Relaxed structures: YCuOSe

In YCuOSe, one Cu atom in 8 was replaced by Li, Zn or Pd. All runs used one cell of 32 atoms, in which the atoms and the lattice relaxed.

Li substituting for Cu in YCuOSe (P4/nmm), 1 in 8, relaxed in r2SCAN:
{"group": "I-4m2", "cell": {"a": 7.75, "c": 17.496}, "sites": [["Cu", "2b", 0, 0, 0.5], ["Cu", "4f", 0, 0.5, 0.5022], ["Cu", "8g", 0.2441, 0.2441, 0.5], ["Li", "2a", 0, 0, 0], ["O", "2c", 0, 0.5, 0.25], ["O", "2d", 0, 0.5, 0.75], ["O", "4e", 0, 0, 0.2501], ["O", "8h", 0.2497, 0.2503, 0.25], ["Se", "8i", 0, 0.2486, 0.5921], ["Se", "8i", 0, 0.2508, 0.0889], ["Y", "8i", 0, 0.2494, 0.8132], ["Y", "8i", 0, 0.2513, 0.3141]]}

Li substituting for Cu in YCuOSe (P4/nmm), 1 in 8, relaxed in PBEsol:
{"group": "I-4m2", "cell": {"a": 7.69, "c": 17.194}, "sites": [["Cu", "2b", 0, 0, 0.5], ["Cu", "4f", 0, 0.5, 0.5028], ["Cu", "8g", 0.245, 0.245, 0.5], ["Li", "2a", 0, 0, 0], ["O", "2c", 0, 0.5, 0.25], ["O", "2d", 0, 0.5, 0.75], ["O", "4e", 0, 0, 0.2501], ["O", "8h", 0.2497, 0.2503, 0.25], ["Se", "8i", 0, 0.2483, 0.5927], ["Se", "8i", 0, 0.2512, 0.0894], ["Y", "8i", 0, 0.2494, 0.8142], ["Y", "8i", 0, 0.2514, 0.3152]]}

Li substituting for Cu in YCuOSe (P4/nmm), 1 in 8, relaxed in r2SCAN+D3(BJ)-ATM:
{"group": "I-4m2", "cell": {"a": 7.724, "c": 17.374}, "sites": [["Cu", "2b", 0, 0, 0.5], ["Cu", "4f", 0, 0.5, 0.5022], ["Cu", "8g", 0.2446, 0.2446, 0.5], ["Li", "2a", 0, 0, 0], ["O", "2c", 0, 0.5, 0.25], ["O", "2d", 0, 0.5, 0.75], ["O", "4e", 0, 0, 0.2501], ["O", "8h", 0.2497, 0.2503, 0.25], ["Se", "8i", 0, 0.2486, 0.5923], ["Se", "8i", 0, 0.2504, 0.089], ["Y", "8i", 0, 0.2494, 0.8137], ["Y", "8i", 0, 0.2512, 0.3146]]}

Zn substituting for Cu in YCuOSe (P4/nmm), 1 in 8, relaxed in r2SCAN:
{"group": "I-4m2", "cell": {"a": 7.766, "c": 17.701}, "sites": [["Cu", "2b", 0, 0, 0.5], ["Cu", "4f", 0, 0.5, 0.5046], ["Cu", "8g", 0.2498, 0.2498, 0.5], ["O", "2c", 0, 0.5, 0.25], ["O", "2d", 0, 0.5, 0.75], ["O", "4e", 0, 0, 0.248], ["O", "8h", 0.249, 0.251, 0.75], ["Se", "8i", 0, 0.2478, 0.591], ["Se", "8i", 0, 0.2642, 0.0924], ["Y", "8i", 0, 0.2502, 0.3121], ["Y", "8i", 0, 0.2508, 0.8132], ["Zn", "2a", 0, 0, 0]]}

Zn substituting for Cu in YCuOSe (P4/nmm), 1 in 8, relaxed in PBEsol:
{"group": "I-4m2", "cell": {"a": 7.711, "c": 17.372}, "sites": [["Cu", "2b", 0, 0, 0.5], ["Cu", "4f", 0, 0.5, 0.5061], ["Cu", "8g", 0.2486, 0.2486, 0.5], ["O", "2c", 0, 0.5, 0.25], ["O", "2d", 0, 0.5, 0.75], ["O", "4e", 0, 0, 0.2473], ["O", "8h", 0.2489, 0.2511, 0.75], ["Se", "8i", 0, 0.2465, 0.5921], ["Se", "8i", 0, 0.265, 0.0921], ["Y", "8i", 0, 0.2497, 0.3128], ["Y", "8i", 0, 0.2511, 0.8145], ["Zn", "2a", 0, 0, 0]]}

Zn substituting for Cu in YCuOSe (P4/nmm), 1 in 8, relaxed in r2SCAN+D3(BJ)-ATM:
{"group": "I-4m2", "cell": {"a": 7.741, "c": 17.576}, "sites": [["Cu", "2b", 0, 0, 0.5], ["Cu", "4f", 0, 0.5, 0.5046], ["Cu", "8g", 0.2499, 0.2499, 0.5], ["O", "2c", 0, 0.5, 0.25], ["O", "2d", 0, 0.5, 0.75], ["O", "4e", 0, 0, 0.2479], ["O", "8h", 0.249, 0.251, 0.75], ["Se", "8i", 0, 0.2477, 0.5913], ["Se", "8i", 0, 0.2641, 0.0926], ["Y", "8i", 0, 0.2501, 0.3125], ["Y", "8i", 0, 0.2508, 0.8138], ["Zn", "2a", 0, 0, 0]]}

Pd substituting for Cu in YCuOSe (P4/nmm), 1 in 8, relaxed in r2SCAN:
{"group": "I-4m2", "cell": {"a": 7.752, "c": 17.548}, "sites": [["Cu", "2b", 0, 0, 0.5], ["Cu", "4f", 0, 0.5, 0.5007], ["Cu", "8g", 0.2491, 0.2491, 0.5], ["O", "2c", 0, 0.5, 0.25], ["O", "2d", 0, 0.5, 0.75], ["O", "4e", 0, 0, 0.2482], ["O", "8h", 0.249, 0.251, 0.75], ["Pd", "2a", 0, 0, 0], ["Se", "8i", 0, 0.2491, 0.5906], ["Se", "8i", 0, 0.2612, 0.0919], ["Y", "8i", 0, 0.2496, 0.3126], ["Y", "8i", 0, 0.2505, 0.8144]]}

Pd substituting for Cu in YCuOSe (P4/nmm), 1 in 8, relaxed in PBEsol:
{"group": "I-4m2", "cell": {"a": 7.694, "c": 17.21}, "sites": [["Cu", "2b", 0, 0, 0.5], ["Cu", "4f", 0, 0.5, 0.502], ["Cu", "8g", 0.2485, 0.2485, 0.5], ["O", "2c", 0, 0.5, 0.25], ["O", "2d", 0, 0.5, 0.75], ["O", "4e", 0, 0, 0.2478], ["O", "8h", 0.249, 0.251, 0.75], ["Pd", "2a", 0, 0, 0], ["Se", "8i", 0, 0.2484, 0.5915], ["Se", "8i", 0, 0.2615, 0.0921], ["Y", "8i", 0, 0.2494, 0.3136], ["Y", "8i", 0, 0.2505, 0.8157]]}

Pd substituting for Cu in YCuOSe (P4/nmm), 1 in 8, relaxed in r2SCAN+D3(BJ)-ATM:
{"group": "I-4m2", "cell": {"a": 7.728, "c": 17.421}, "sites": [["Cu", "2b", 0, 0, 0.5], ["Cu", "4f", 0, 0.5, 0.501], ["Cu", "8g", 0.249, 0.249, 0.5], ["O", "2c", 0, 0.5, 0.25], ["O", "2d", 0, 0.5, 0.75], ["O", "4e", 0, 0, 0.2481], ["O", "8h", 0.249, 0.251, 0.75], ["Pd", "2a", 0, 0, 0], ["Se", "8i", 0, 0.249, 0.591], ["Se", "8i", 0, 0.2613, 0.0921], ["Y", "8i", 0, 0.2495, 0.3131], ["Y", "8i", 0, 0.2506, 0.8149]]}
